Relaxed surfaces of FeSi2 (C2/m)

Miller indices refer to the conventional cell with roughly a = 8.4 Å, b = 2.9 Å, c = 7.1 Å, beta = 118.5°. A slab's termination, or an adsorbate's site, needn't be the most stable one. Unless it was free, the lattice is the bulk crystal's, which may come from another functional.

A (20-1) slab (4 Fe and 8 Si atoms), relaxed in PBE:
12
Lattice="2.8469 0 0 1.4234 6.2241 0 0 0 20.9233" pbc="T T F"
Si 2.847 1.101 7.127
Si 1.424 3.649 7.246
Fe 2.847 5.488 7.927
Fe 1.424 1.829 8.918
Si 2.847 3.576 9.359
Si 2.847 0.039 9.647
Si 1.424 1.64 11.277
Si 2.847 4.328 11.564
Fe 1.423 6.074 12.005
Fe 2.847 2.415 12.996
Si 1.423 4.254 13.678
Si 1.423 0.578 13.796

A (20-1) slab with C added as an adsorbate (1 C, 8 Fe and 16 Si atoms), relaxed in PBE with the first 12 atoms held:
25
Lattice="5.6938 0 0 1.4234 6.2241 0 0 0 20.9233" pbc="T T F"
Si 2.847 1.101 5.877
Si 5.694 1.101 5.877
Si 1.424 3.649 5.996
Si 4.271 3.649 5.996
Fe 2.847 5.488 6.677
Fe 5.694 5.488 6.677
Fe 1.424 1.829 7.668
Fe 4.27 1.829 7.668
Si 2.847 3.576 8.109
Si 5.694 3.576 8.109
Si 2.847 0.039 8.396
Si 5.694 0.039 8.396
Si 1.415 1.625 9.986
Si 4.278 1.614 9.982
Si 5.678 4.324 10.307
Si 2.855 4.355 10.274
Fe 4.274 6.072 10.8
Fe 1.417 6.056 10.868
Fe 2.854 2.429 11.642
Fe 5.686 2.371 11.782
Si 1.444 4.121 12.333
Si 1.474 0.712 12.517
Si 4.212 0.71 12.537
Si 4.253 4.029 12.464
C 4.261 5.768 13.039
